Relaxed structures from a DFT study of interstitial H near the interface of amorphous HfO2 on amorphous In3GaZn2O8

They can include metastable forms and reference structures, such as a clean host or a free molecule. Learned potentials proposed many of the starting structures, and made any amorphous part.

A periodic cell (Ga10HHf40In30O160Zn20, charge +1), relaxed in r2SCAN:
261
Lattice="11 0 0 0 11 0 0 0 26.6804" pbc="T T T"
O 4.383 5.806 0.332
In 1.719 9.277 0.259
O 5.059 0.105 0.475
Ga 0.831 4.103 0.739
O 3.484 8.293 0.747
In 9.624 1.856 0.94
O 10.507 5.413 0.926
Zn 5.022 1.934 1.089
Zn 6.97 7.324 1.135
O 0.421 7.798 1.129
O 7.035 5.313 1.379
O 7.407 9.708 1.43
O 8.855 7.363 1.588
In 9.588 9.421 1.778
O 0.574 2.637 1.919
In 4.852 9.592 1.857
O 0.677 10.232 1.903
In 1.863 0.974 1.983
O 1.942 5.079 1.975
In 3.619 6.542 2.075
Zn 7.204 0.461 2.246
O 3.551 2.187 2.436
Zn 5.913 4.145 2.365
In 8.881 5.27 2.356
Ga 0.715 6.471 2.417
O 9.214 0.439 2.473
O 6.405 2.308 2.512
O 5.553 7.72 2.687
O 9.125 3.211 2.781
O 3.115 10.424 2.906
Zn 3.011 3.835 3.279
O 2.124 7.36 3.292
H 6.268 8.061 3.338
O 4.611 5.096 3.403
O 5.763 10.716 3.502
O 10.479 5.956 3.674
In 1.511 9.27 3.689
Zn 4.219 0.858 3.837
O 10.207 9.095 3.877
Zn 7.715 2.442 3.983
In 10.988 3.365 3.992
O 0.68 1.26 4.258
O 7.858 5.608 4.286
In 9.913 0.136 4.508
In 9.16 7.392 4.639
O 7.109 8.103 4.632
O 1.851 3.967 4.772
In 5.705 6.399 4.788
O 7.967 0.677 4.944
In 6.584 9.96 5.313
O 3.474 1.328 5.494
O 7.046 3.076 5.712
O 9.803 3.635 5.655
O 3.809 6.873 5.676
O 1.797 9.26 5.746
Ga 8.114 4.606 5.897
In 1.514 1.117 6.235
In 2.577 5.222 6.265
O 4.697 9.691 6.295
O 10.622 0.026 6.509
O 6.342 5.464 6.466
O 9.779 7.939 6.532
Ga 3.314 8.448 6.516
Ga 4.229 0.39 6.91
Zn 5.499 3.536 6.949
In 7.621 1.382 6.986
Zn 0.249 9.143 6.955
O 7.43 10.294 7.186
O 5.555 1.527 7.421
O 3.825 4.228 7.534
O 8.824 5.274 7.487
O 0.98 5.525 7.486
In 10.575 3.949 7.7
O 2.701 0.258 7.891
O 0.849 2.233 7.921
Ga 9.123 7.023 7.955
O 9.071 2.299 8.09
O 2.829 8.064 8.249
Zn 6.359 6.015 8.273
In 10.31 0.552 8.573
O 7.523 7.53 8.77
O 0.471 9.724 8.831
O 6.313 4.031 8.851
Zn 1.459 6.713 8.988
In 7.009 9.645 9.103
O 10.402 7.003 9.285
Zn 5.406 1.276 9.447
Zn 2.115 1.909 9.363
In 2.614 9.759 9.522
In 4.289 4.434 9.611
O 4.953 10.342 9.59
O 7.28 1.151 9.686
O 9.041 10.004 9.724
In 8.014 3.323 9.771
O 10.041 4.213 9.816
O 3.969 2.406 9.883
O 5.265 6.395 9.88
O 2.627 5.639 10.247
Ga 10.496 8.778 10.255
O 10.422 1.181 10.524
O 2.295 0.424 10.732
O 1.331 8.023 10.696
Ga 9.794 5.887 10.788
In 7.009 7.05 11.056
In 3.748 7.175 11.142
O 1.648 2.941 11.195
O 8.002 5.238 11.175
O 6.64 9.081 11.18
In 8.52 0.53 11.254
O 9.166 7.643 11.341
In 10.597 3.011 11.606
O 3.531 9.14 11.615
Ga 5.138 10.108 11.574
O 8.479 2.659 11.777
Zn 0.759 0.37 11.86
In 3.548 1.898 11.932
O 4.057 4.067 12.073
In 2.019 4.772 12.119
O 10.798 9.68 12.074
O 5.427 0.877 12.218
O 10.863 5.224 12.186
O 5.389 6.76 12.568
In 1.347 8.347 12.786
Zn 8.053 4.192 12.911
In 9.137 8.784 13.114
O 8.07 10.682 13.056
O 10.813 1.498 13.161
O 2.584 6.585 13.184
Ga 4.981 5.088 13.262
O 2.6 0.978 13.569
O 5.21 9.85 13.681
O 6.396 4.085 13.798
O 10.718 7.499 13.879
O 1.228 3.92 13.967
Zn 5.874 8.045 14.007
O 7.723 7.67 14.054
Hf 6.359 0.424 14.219
Zn 3.383 10.357 14.338
O 9.199 4.586 14.419
Hf 10.975 5.585 14.386
Zn 9.773 0.715 14.683
Hf 1.181 2.021 14.698
O 2.24 8.764 14.681
O 4.309 5.29 14.996
O 5.196 1.933 15.092
Hf 3.141 6.987 15.349
O 8.072 0.454 15.401
O 0.477 10.94 15.382
Zn 8.287 6.708 15.569
O 10.434 2.424 15.674
O 4.895 7.976 15.685
Hf 5.815 3.902 15.772
O 1.491 5.914 15.841
O 2.465 2.379 16.228
O 5.853 10.768 16.179
O 10 5.957 16.262
O 3.113 10.722 16.288
O 7.479 2.816 16.386
Hf 9.256 3.863 16.437
O 6.938 5.462 16.385
Hf 1.364 9.739 16.667
Hf 4.337 1.209 16.844
O 7.646 7.959 17.039
Hf 5.818 8.948 17.204
Hf 7.79 0.932 17.324
O 4.651 3.424 17.349
O 2.514 7.832 17.298
O 10.806 8.299 17.373
O 0.144 4.124 17.598
Hf 0.648 6.427 17.66
O 9.485 10.698 17.658
Hf 2.028 3.331 17.907
O 9.248 2.096 18.242
O 8.625 4.659 18.224
O 5.943 1.289 18.314
Hf 7.073 6.032 18.348
Hf 9.045 8.821 18.327
O 5.309 7.402 18.433
O 4.492 9.918 18.528
O 7.23 10.041 18.524
O 1.294 10.676 18.474
O 3.364 1.893 18.674
O 2.193 5.195 18.725
O 0.902 2.148 19.122
Hf 10.49 0.578 19.221
Hf 3.594 8.16 19.341
Hf 5.235 3.013 19.431
Hf 10.055 3.692 19.432
O 5.98 4.832 19.36
O 10.685 5.885 19.509
O 8.35 7.202 19.483
O 1.481 7.73 19.739
O 10.007 9.496 20.002
Hf 5.912 10.725 20.036
Hf 2.506 0.684 20.081
O 6.832 2.455 20.491
Hf 1.533 5.79 20.64
O 4.524 1.065 20.724
O 9.83 1.952 20.697
O 3.625 6.608 20.656
O 2.727 9.716 20.727
O 8.735 4.521 20.75
O 5.106 9.07 20.923
O 0.643 0.197 21.003
O 0.496 4.002 21.041
O 4.285 3.712 21.137
Hf 9.303 6.372 21.13
Hf 0.707 9.089 21.181
O 7.351 10.707 21.382
O 2.303 1.939 21.709
O 0.108 6.992 21.891
Hf 7.48 3.505 21.972
Hf 0.319 2.153 22.068
O 8.035 7.641 22.077
Hf 4.407 5.514 22.197
O 6.421 5.237 22.377
O 2.27 5.654 22.542
Hf 4.147 2.176 22.637
Hf 3.904 9.163 22.567
Hf 8.224 9.552 22.639
O 1.961 8.581 22.819
O 10.237 9.418 22.796
O 4.189 0.059 23.104
O 8.872 5.414 23.105
O 6.192 2.389 23.245
O 8.915 2.63 23.241
O 4.778 7.397 23.283
O 4.047 4.083 23.627
O 0.621 0.687 23.726
O 0.454 3.26 23.809
Hf 7.278 6.624 23.793
Hf 1.347 6.886 23.809
O 7.286 8.685 24.244
O 8.63 10.938 24.248
Hf 9.754 4.207 24.509
Hf 7.544 1.726 24.639
O 3.219 1.869 24.558
Hf 10.525 10.263 24.681
O 6.14 0.219 24.891
O 10.929 5.923 24.905
O 3.716 9.232 24.864
O 5.765 5.833 24.988
O 2.794 6.319 25.073
Hf 4.128 0.153 25.236
O 0.593 8.513 25.243
Hf 1.182 1.91 25.268
O 8.064 3.532 25.453
O 8.378 6.356 25.528
Hf 4.479 7.414 25.54
Hf 3.847 4.362 25.587
Hf 7.313 9.944 26.035
O 10.846 0.588 26.2
O 10.607 3.148 26.195
O 9.306 9.174 26.216
O 2.177 3.531 26.29
Zn 6.768 4.682 26.252
O 5.283 3.225 26.389
Hf 10.053 7.131 26.352
O 2.384 0.33 26.509
O 6.01 8.372 26.512
O 7.935 1.004 26.612

A periodic cell (Ga10HHf40In30O160Zn20, charge +1), relaxed in r2SCAN:
261
Lattice="11 0 0 0 11 0 0 0 26.6804" pbc="T T T"
O 4.374 5.753 0.32
In 1.728 9.249 0.251
O 5.079 10.991 0.498
Ga 0.835 4.071 0.731
O 3.477 8.259 0.729
In 9.627 1.828 0.95
O 10.514 5.393 0.915
Zn 5.03 1.837 1.071
O 0.396 7.79 1.125
Zn 6.906 7.305 1.305
O 7.021 5.277 1.405
O 7.401 9.635 1.505
O 8.845 7.332 1.615
In 9.622 9.386 1.783
O 0.566 2.615 1.919
In 4.871 9.491 1.936
O 0.702 10.21 1.895
In 1.864 0.95 1.975
O 1.958 5.04 1.956
In 3.654 6.509 2.08
Zn 7.217 0.435 2.231
Zn 5.861 4.074 2.299
In 8.883 5.257 2.348
O 3.55 2.15 2.41
Ga 0.746 6.438 2.37
O 9.226 0.396 2.484
O 6.396 2.252 2.513
O 9.112 3.2 2.779
O 5.434 7.587 2.776
O 3.136 10.399 2.915
Zn 2.998 3.79 3.28
O 2.12 7.328 3.276
O 4.598 4.988 3.408
O 5.78 10.704 3.532
H 7.159 8.429 3.611
O 10.559 5.863 3.654
In 1.55 9.243 3.691
Zn 4.227 0.853 3.818
O 10.291 9.083 3.886
Zn 7.694 2.465 3.981
In 10.976 3.384 3.988
O 0.67 1.278 4.257
O 7.927 5.741 4.272
In 9.926 0.126 4.518
In 5.678 6.474 4.623
O 7.376 8.324 4.555
In 9.383 7.334 4.668
O 1.854 3.919 4.795
O 7.999 0.75 4.973
In 6.585 10.084 5.362
O 3.486 1.323 5.48
O 9.781 3.704 5.643
O 3.809 6.899 5.649
O 7.03 3.16 5.704
O 1.824 9.255 5.752
Ga 8.091 4.698 5.873
In 1.523 1.191 6.22
In 2.579 5.254 6.22
O 4.729 9.698 6.338
O 6.354 5.638 6.359
O 10.65 0.052 6.516
Ga 3.334 8.452 6.524
O 9.816 7.982 6.559
Ga 4.223 0.407 6.918
Zn 5.489 3.584 6.895
In 7.63 1.463 7.005
Zn 0.3 9.184 6.978
O 7.47 10.355 7.203
O 5.556 1.558 7.393
O 3.841 4.282 7.498
O 8.814 5.328 7.475
O 0.986 5.571 7.453
In 10.574 3.999 7.679
O 2.693 0.295 7.89
O 0.859 2.287 7.912
Ga 9.121 7.065 7.968
O 9.096 2.351 8.091
Zn 6.318 6.089 8.198
O 2.841 8.091 8.262
In 10.321 0.588 8.568
O 6.326 4.096 8.78
O 7.512 7.575 8.753
O 0.483 9.761 8.853
Zn 1.462 6.737 8.977
In 7.015 9.684 9.104
O 10.408 7.039 9.286
Zn 5.41 1.317 9.43
Zn 2.114 1.947 9.363
In 2.624 9.794 9.525
In 4.299 4.47 9.578
O 4.968 10.387 9.578
O 7.287 1.223 9.666
O 9.043 10.044 9.726
In 8.014 3.392 9.754
O 10.05 4.259 9.804
O 5.26 6.431 9.845
O 3.977 2.448 9.869
O 2.63 5.656 10.232
Ga 10.502 8.812 10.263
O 10.432 1.212 10.519
O 2.304 0.462 10.731
O 1.333 8.035 10.706
Ga 9.8 5.922 10.789
In 7.001 7.075 11.027
In 3.741 7.2 11.126
In 8.519 0.582 11.241
O 1.65 2.97 11.188
O 7.999 5.269 11.161
O 6.639 9.105 11.173
O 9.159 7.673 11.335
In 10.601 3.042 11.597
O 3.54 9.169 11.588
Ga 5.143 10.137 11.568
O 8.484 2.703 11.757
Zn 0.765 0.396 11.858
In 3.556 1.928 11.927
O 4.058 4.091 12.069
In 2.023 4.797 12.114
O 10.8 9.704 12.076
O 5.432 0.904 12.211
O 10.864 5.25 12.184
O 5.388 6.777 12.548
In 1.336 8.358 12.793
Zn 8.049 4.219 12.905
O 8.064 10.715 13.034
In 9.126 8.814 13.108
O 10.809 1.521 13.155
O 2.589 6.605 13.179
Ga 4.981 5.111 13.259
O 2.598 1 13.56
O 5.204 9.87 13.672
O 6.393 4.099 13.79
O 10.705 7.516 13.879
O 1.225 3.939 13.96
Zn 5.868 8.062 13.992
O 7.719 7.701 14.06
Hf 6.361 0.434 14.219
Zn 3.376 10.378 14.336
O 9.194 4.603 14.413
Hf 10.97 5.601 14.387
Zn 9.775 0.73 14.681
Hf 1.179 2.041 14.693
O 2.239 8.776 14.679
O 4.311 5.303 14.995
O 5.193 1.938 15.085
O 8.077 0.438 15.398
Hf 3.14 6.998 15.351
O 0.48 10.953 15.377
Zn 8.282 6.719 15.563
O 10.428 2.436 15.667
O 4.896 7.987 15.676
Hf 5.815 3.903 15.766
O 1.486 5.928 15.837
O 2.461 2.387 16.228
O 5.855 10.773 16.179
O 9.995 5.962 16.264
O 3.113 10.729 16.289
O 7.478 2.808 16.373
Hf 9.248 3.872 16.434
O 6.948 5.456 16.381
Hf 1.36 9.746 16.664
Hf 4.34 1.214 16.845
O 7.642 7.952 17.044
Hf 5.815 8.947 17.205
Hf 7.789 0.925 17.321
O 4.659 3.416 17.345
O 2.516 7.836 17.297
O 10.806 8.298 17.373
O 0.138 4.121 17.596
Hf 0.647 6.427 17.663
O 9.484 10.69 17.657
Hf 2.02 3.324 17.914
O 9.242 2.086 18.246
O 8.62 4.651 18.224
O 5.944 1.283 18.316
Hf 7.071 6.028 18.348
Hf 9.045 8.814 18.329
O 5.306 7.393 18.425
O 4.492 9.91 18.53
O 7.23 10.036 18.525
O 1.294 10.674 18.472
O 3.363 1.888 18.676
O 2.19 5.19 18.723
O 0.895 2.14 19.124
Hf 10.486 0.567 19.226
Hf 3.591 8.149 19.343
Hf 5.238 3.005 19.434
Hf 10.05 3.681 19.432
O 5.978 4.825 19.358
O 10.678 5.875 19.51
O 8.345 7.194 19.489
O 1.475 7.719 19.737
O 10.011 9.487 19.998
Hf 5.912 10.71 20.041
Hf 2.506 0.669 20.081
O 6.825 2.438 20.504
Hf 1.527 5.78 20.641
O 4.521 1.043 20.728
O 9.825 1.942 20.704
O 8.727 4.503 20.748
O 3.62 6.597 20.66
O 2.723 9.7 20.729
O 5.103 9.051 20.919
O 0.642 0.184 21.004
O 0.494 3.99 21.04
O 4.28 3.691 21.135
Hf 9.296 6.354 21.134
Hf 0.702 9.075 21.187
O 7.343 10.68 21.396
O 2.304 1.919 21.715
O 0.101 6.977 21.891
Hf 7.488 3.479 21.987
Hf 0.321 2.14 22.07
O 8.028 7.619 22.093
Hf 4.402 5.49 22.198
O 6.416 5.205 22.378
O 2.266 5.632 22.54
Hf 4.152 2.149 22.641
Hf 3.906 9.131 22.569
Hf 8.206 9.53 22.666
O 1.96 8.559 22.821
O 10.221 9.402 22.799
O 4.195 0.026 23.111
O 8.861 5.376 23.103
O 6.196 2.358 23.263
O 8.908 2.604 23.266
O 4.793 7.366 23.28
O 4.047 4.054 23.624
O 0.614 0.661 23.728
O 0.448 3.24 23.812
Hf 7.266 6.59 23.794
Hf 1.349 6.862 23.815
O 7.27 8.652 24.274
O 8.621 10.914 24.266
Hf 9.742 4.185 24.524
O 3.228 1.838 24.56
Hf 7.537 1.694 24.666
Hf 10.515 10.244 24.687
O 6.139 0.186 24.919
O 10.925 5.904 24.903
O 3.728 9.194 24.859
O 5.762 5.789 24.986
O 2.798 6.293 25.067
Hf 4.129 0.111 25.242
O 0.579 8.493 25.243
Hf 1.185 1.884 25.265
O 8.067 3.488 25.492
O 8.382 6.288 25.522
Hf 3.861 4.317 25.59
Hf 4.483 7.376 25.557
Hf 7.28 9.89 26.082
O 10.848 0.563 26.206
O 10.608 3.118 26.197
O 9.285 9.146 26.235
O 2.178 3.5 26.281
Zn 6.788 4.684 26.262
Hf 10.034 7.105 26.346
O 5.29 3.182 26.421
O 2.393 0.308 26.506
O 6.023 8.295 26.563
O 7.924 0.95 26.658

A periodic cell (Ga10HHf40In30O160Zn20, charge +1), relaxed in r2SCAN:
261
Lattice="11 0 0 0 11 0 0 0 26.6804" pbc="T T T"
O 4.378 5.777 0.316
In 1.73 9.233 0.265
O 5.007 0.116 0.551
Ga 0.87 4.114 0.722
O 3.512 8.294 0.701
In 9.76 1.852 0.939
O 10.506 5.4 0.909
Zn 4.905 1.962 1.109
O 0.388 7.791 1.135
O 7.03 5.246 1.411
Zn 6.867 7.295 1.385
O 7.279 9.767 1.463
O 8.808 7.364 1.582
Zn 7.304 0.68 1.717
In 9.568 9.388 1.802
In 1.885 0.938 1.917
O 0.624 2.634 1.909
In 4.956 9.536 1.906
O 0.702 10.215 1.898
O 1.956 5.093 1.951
In 3.666 6.551 2.083
In 8.899 5.258 2.345
O 9.234 0.416 2.425
Zn 5.943 4.08 2.442
Ga 0.736 6.471 2.417
O 3.511 2.178 2.477
O 6.388 2.194 2.544
O 9.15 3.179 2.744
O 5.4 7.636 2.746
O 3.161 10.39 2.892
Zn 3.002 3.869 3.285
O 2.123 7.365 3.282
O 4.619 5.025 3.419
H 6.378 0.366 3.693
O 10.504 5.927 3.664
In 1.529 9.27 3.697
O 5.663 10.72 3.8
Zn 4.027 0.856 3.903
O 10.234 9.082 3.876
Zn 7.787 2.413 3.964
In 10.995 3.348 4.003
O 7.875 5.6 4.225
O 0.657 1.245 4.274
In 9.892 0.112 4.5
In 5.741 6.548 4.654
In 9.229 7.356 4.673
O 1.835 3.987 4.769
O 7.928 0.627 4.928
O 7.258 8.059 4.87
In 6.647 9.826 5.541
O 3.424 1.347 5.581
O 7.017 3.077 5.648
O 9.749 3.605 5.627
O 3.812 6.908 5.666
O 1.829 9.328 5.755
Ga 8.055 4.634 5.85
In 2.584 5.258 6.243
In 1.467 1.086 6.274
O 6.293 5.492 6.361
O 4.719 9.689 6.421
O 10.582 0.011 6.517
Ga 3.315 8.451 6.538
O 9.864 7.926 6.552
In 7.604 1.439 6.949
Zn 5.474 3.571 6.886
Ga 4.214 0.402 6.974
Zn 0.286 9.153 6.981
O 7.529 10.368 7.306
O 5.553 1.548 7.426
O 8.805 5.298 7.428
O 3.807 4.232 7.512
O 0.972 5.509 7.471
In 10.546 3.949 7.673
O 2.68 0.256 7.941
O 0.809 2.225 7.935
Ga 9.12 7.032 7.944
O 9.044 2.313 8.088
Zn 6.336 6.043 8.181
O 2.783 8.067 8.257
In 10.245 0.544 8.58
O 7.509 7.545 8.741
O 6.315 4.061 8.799
O 0.446 9.741 8.855
Zn 1.434 6.694 8.981
In 7.01 9.66 9.169
O 10.388 7 9.286
Zn 2.092 1.905 9.371
Zn 5.412 1.297 9.46
In 2.582 9.754 9.548
In 4.289 4.438 9.573
O 4.963 10.363 9.612
O 7.276 1.196 9.745
In 7.991 3.337 9.775
O 10.022 4.221 9.799
O 5.253 6.405 9.831
O 9.028 10.011 9.787
O 3.959 2.415 9.878
O 2.624 5.635 10.237
Ga 10.483 8.774 10.27
O 10.418 1.19 10.524
O 1.311 8.015 10.703
O 2.292 0.426 10.756
Ga 9.783 5.884 10.783
In 6.989 7.03 11.018
In 3.748 7.169 11.123
O 1.641 2.944 11.193
O 7.986 5.23 11.17
O 6.611 9.052 11.21
In 8.527 0.563 11.293
O 9.146 7.633 11.339
In 10.595 3.02 11.597
O 3.517 9.13 11.608
Ga 5.121 10.107 11.588
O 8.489 2.681 11.793
Zn 0.745 0.367 11.861
In 3.543 1.901 11.932
O 4.049 4.061 12.076
In 2.018 4.774 12.111
O 10.789 9.675 12.091
O 5.416 0.875 12.237
O 10.857 5.224 12.18
O 5.38 6.741 12.549
In 1.339 8.34 12.791
Zn 8.047 4.204 12.918
In 9.119 8.773 13.11
O 8.05 10.67 13.063
O 10.803 1.492 13.162
O 2.578 6.58 13.187
Ga 4.974 5.077 13.263
O 2.6 0.981 13.576
O 5.192 9.838 13.679
O 6.39 4.079 13.802
O 10.708 7.492 13.88
O 1.224 3.917 13.961
Zn 5.866 8.032 13.986
O 7.713 7.666 14.066
Hf 6.352 0.408 14.222
Zn 3.371 10.355 14.34
O 9.195 4.592 14.421
Hf 10.975 5.582 14.384
Zn 9.774 0.705 14.691
Hf 1.177 2.021 14.691
O 2.234 8.756 14.686
O 4.307 5.279 14.999
O 5.199 1.923 15.099
Hf 3.143 6.978 15.348
O 8.071 0.443 15.405
O 0.479 10.933 15.385
Zn 8.29 6.696 15.567
O 10.429 2.417 15.67
O 4.901 7.961 15.679
Hf 5.813 3.89 15.774
O 1.493 5.905 15.836
O 2.464 2.363 16.225
O 5.848 10.747 16.174
O 10.006 5.948 16.264
O 3.114 10.706 16.294
O 7.479 2.807 16.391
Hf 9.256 3.856 16.431
O 6.943 5.447 16.386
Hf 1.363 9.726 16.663
Hf 4.337 1.192 16.841
O 7.653 7.942 17.043
Hf 5.825 8.929 17.198
Hf 7.797 0.921 17.325
O 2.522 7.816 17.299
O 4.642 3.415 17.351
O 10.813 8.284 17.375
O 0.154 4.109 17.59
Hf 0.656 6.412 17.654
O 9.494 10.68 17.658
Hf 2.04 3.314 17.904
O 9.255 2.078 18.241
O 8.636 4.645 18.221
O 5.945 1.272 18.305
Hf 7.081 6.015 18.347
Hf 9.052 8.804 18.328
O 5.318 7.381 18.429
O 4.504 9.897 18.529
O 7.239 10.028 18.519
O 1.301 10.656 18.477
O 3.369 1.871 18.672
O 2.203 5.181 18.719
O 0.907 2.132 19.119
Hf 10.498 0.558 19.22
Hf 3.604 8.141 19.336
Hf 5.24 2.992 19.424
Hf 10.07 3.672 19.419
O 5.996 4.807 19.36
O 10.696 5.867 19.504
O 8.36 7.182 19.481
O 1.493 7.713 19.739
O 10.013 9.473 20.009
Hf 5.926 10.707 20.033
Hf 2.515 0.658 20.077
O 6.836 2.415 20.484
Hf 1.547 5.772 20.633
O 4.532 1.039 20.721
O 9.833 1.935 20.694
O 8.743 4.495 20.736
O 3.638 6.587 20.651
O 2.744 9.695 20.729
O 5.128 9.052 20.922
O 0.652 0.177 20.999
O 0.507 3.984 21.032
O 4.291 3.685 21.126
Hf 9.32 6.344 21.119
Hf 0.726 9.068 21.18
O 7.375 10.68 21.375
O 2.316 1.912 21.71
O 0.122 6.972 21.887
Hf 7.505 3.463 21.955
Hf 0.329 2.138 22.055
O 8.044 7.604 22.07
Hf 4.418 5.485 22.189
O 6.433 5.185 22.367
O 2.283 5.629 22.533
Hf 4.162 2.143 22.628
Hf 3.935 9.137 22.572
Hf 8.25 9.515 22.618
O 1.985 8.562 22.822
O 10.259 9.392 22.796
O 4.235 0.034 23.113
O 8.886 5.378 23.081
O 6.214 2.341 23.242
O 8.932 2.595 23.241
O 4.825 7.362 23.27
O 4.063 4.048 23.614
O 0.628 0.669 23.71
O 0.464 3.251 23.792
Hf 7.276 6.57 23.774
Hf 1.364 6.865 23.802
O 7.3 8.638 24.23
O 8.636 10.892 24.239
O 3.235 1.833 24.547
Hf 9.757 4.203 24.508
Hf 7.565 1.701 24.626
Hf 10.543 10.252 24.674
O 3.776 9.209 24.848
O 10.948 5.907 24.905
O 6.168 0.181 24.961
O 5.772 5.777 24.98
O 2.819 6.304 25.047
Hf 1.21 1.91 25.234
O 0.59 8.499 25.242
Hf 4.146 0.127 25.255
O 8.069 3.506 25.441
O 8.405 6.285 25.493
Hf 3.89 4.344 25.578
Hf 4.502 7.385 25.555
Hf 7.322 9.827 25.993
O 10.878 0.589 26.18
O 10.65 3.157 26.179
O 9.308 9.165 26.245
O 2.215 3.509 26.284
Zn 6.796 4.678 26.27
Hf 10.043 7.103 26.348
O 5.303 3.178 26.389
O 2.389 0.301 26.487
O 6.084 8.268 26.527
O 8.029 0.999 26.593
